Relaxed structures: R-3m HgIn(01-12) on Fd-3m Si(100)

4 cells of HgIn(01-12) on 5 of Si(100), with [2-1-10] along [011]; the film is strained by +4.6% and −0.3% in the plane and −2.0% along its normal. The learned potential PET-MAD placed the film on the substrate, for up to three pairs of terminations. DFT then relaxed up to 6 Å on each side of the interface, with the rest of the substrate held and the rest of the film rigid, and the same atoms of each slab alone.

The interface (10 H, 20 Hg, 20 In and 85 Si atoms), relaxed in r2SCAN+rVV10:
135
Lattice="3.8403 0 0 0 19.2015 0 0 0 50.4" pbc="T T F"
H 1.923 1.659 6.864
H 1.923 5.5 6.864
H 1.923 9.34 6.864
H 1.923 13.18 6.864
H 1.923 17.021 6.864
H 1.915 3.691 8.014
H 1.915 7.531 8.014
H 1.915 11.371 8.014
H 1.915 15.211 8.014
H 1.915 19.052 8.014
Si 1.92 2.223 8.238
Si 1.92 6.063 8.238
Si 1.92 9.904 8.238
Si 1.92 13.744 8.238
Si 1.92 17.584 8.238
Si 3.839 1.895 9.529
Si 3.839 5.736 9.529
Si 3.839 9.576 9.529
Si 3.839 13.416 9.529
Si 3.839 17.257 9.529
Si 0 3.818 10.885
Si 0 7.658 10.885
Si 0 11.498 10.885
Si 0 15.339 10.885
Si 0 19.179 10.885
Si 1.92 0.002 12.241
Si 1.92 3.842 12.241
Si 1.92 7.683 12.241
Si 1.92 11.523 12.241
Si 1.92 15.363 12.241
Si 1.92 1.92 13.596
Si 1.92 5.76 13.596
Si 1.92 9.601 13.596
Si 1.92 13.441 13.596
Si 1.92 17.281 13.596
Si 0 1.92 14.954
Si 0 5.76 14.954
Si 0 9.601 14.954
Si 0 13.441 14.954
Si 0 17.281 14.954
Si 0 0 16.311
Si 0 3.84 16.311
Si 0 7.681 16.311
Si 0 11.521 16.311
Si 0 15.361 16.311
Si 1.92 0 17.669
Si 1.92 3.84 17.669
Si 1.92 7.681 17.669
Si 1.92 11.521 17.669
Si 1.92 15.361 17.669
Si 1.92 1.92 19.027
Si 1.92 5.76 19.027
Si 1.92 9.601 19.027
Si 1.92 13.441 19.027
Si 1.92 17.281 19.027
Si 0 1.92 20.385
Si 0 5.76 20.385
Si 0 9.601 20.385
Si 0 13.441 20.385
Si 0 17.281 20.385
Si 0 0 21.742
Si 0 3.84 21.742
Si 0 7.681 21.742
Si 0 11.521 21.742
Si 0 15.361 21.742
Si 1.92 0 23.1
Si 1.92 3.84 23.1
Si 1.92 7.681 23.1
Si 1.92 11.521 23.1
Si 1.92 15.361 23.1
Si 1.92 1.92 24.458
Si 1.92 5.76 24.458
Si 1.92 9.601 24.458
Si 1.92 13.441 24.458
Si 1.92 17.281 24.458
Si 0.002 1.908 25.819
Si 0.002 5.756 25.813
Si 3.839 9.603 25.821
Si 3.839 13.437 25.824
Si 3.84 17.276 25.824
Si 0.005 3.837 27.167
Si 3.838 7.673 27.166
Si 3.828 11.518 27.19
Si 3.826 15.354 27.186
Si 0.016 19.195 27.187
Si 1.926 3.822 28.538
Si 1.919 7.685 28.538
Si 1.906 11.51 28.565
Si 1.903 15.348 28.557
Si 1.939 19.196 28.559
Si 1.959 1.917 29.888
Si 1.922 5.752 29.864
Si 1.936 9.587 29.886
Si 1.866 13.429 29.899
Si 1.942 17.271 29.893
Hg 3.819 5.786 31.599
In 0.054 2.029 31.69
In 0.031 9.395 31.653
In 3.779 13.426 31.717
In 0.031 17.29 31.726
Hg 2.188 0.069 33.068
Hg 1.806 15.326 33.053
Hg 2.908 11.356 33.504
Hg 0.594 3.912 33.715
Hg 3.78 7.627 33.83
Hg 1.157 13.066 35.151
In 2.561 2.167 35.292
In 2.065 5.823 35.303
In 3.611 15.795 35.274
Hg 0.513 18.66 35.334
In 1.638 9.488 35.393
Hg 3.072 0.326 37.975
In 1.152 2.727 37.975
Hg 3.072 5.127 37.975
In 1.152 7.527 37.975
Hg 3.072 9.927 37.975
In 1.152 12.327 37.975
Hg 3.072 14.728 37.975
In 1.152 17.128 37.975
In 3.023 3.849 40.632
In 3.023 8.649 40.632
In 3.023 13.45 40.632
In 3.023 18.25 40.632
Hg 1.109 1.482 40.746
Hg 1.109 6.282 40.746
Hg 1.109 11.083 40.746
Hg 1.109 15.883 40.746
In 1.034 4.386 43.255
In 1.034 9.187 43.255
In 1.034 13.987 43.255
In 1.034 18.787 43.255
Hg 2.956 1.979 43.644
Hg 2.956 6.779 43.644
Hg 2.956 11.579 43.644
Hg 2.956 16.38 43.644

The strained slab of R-3m HgIn(01-12) alone (20 Hg and 20 In atoms), relaxed in r2SCAN+rVV10:
40
Lattice="3.8403 0 0 0 19.2015 0 0 0 25.6" pbc="T T F"
Hg 2.845 3.099 7.145
Hg 2.826 12.699 7.145
Hg 2.838 17.5 7.146
Hg 2.831 7.9 7.152
In 0.927 0.681 7.483
In 0.92 5.482 7.482
In 0.907 10.283 7.482
In 0.909 15.081 7.48
In 2.843 1.236 10.13
Hg 0.926 3.639 10.062
In 2.851 6.036 10.131
Hg 0.926 8.44 10.064
In 2.841 10.837 10.131
Hg 0.912 13.239 10.062
In 2.834 15.636 10.128
Hg 0.912 18.039 10.063
In 1.126 2.386 12.82
Hg 3.046 4.786 12.82
In 1.126 7.186 12.82
Hg 3.046 9.586 12.82
In 1.126 11.987 12.82
Hg 3.046 14.387 12.82
In 1.126 16.787 12.82
Hg 3.046 19.187 12.82
In 2.998 3.508 15.476
In 2.998 8.309 15.476
In 2.998 13.109 15.476
In 2.998 17.909 15.476
Hg 1.083 1.141 15.591
Hg 1.083 5.942 15.591
Hg 1.083 10.742 15.591
Hg 1.083 15.542 15.591
In 1.009 4.045 18.1
In 1.009 8.846 18.1
In 1.009 13.646 18.1
In 1.009 18.447 18.1
Hg 2.931 1.638 18.489
Hg 2.931 6.438 18.489
Hg 2.931 11.239 18.489
Hg 2.931 16.039 18.489
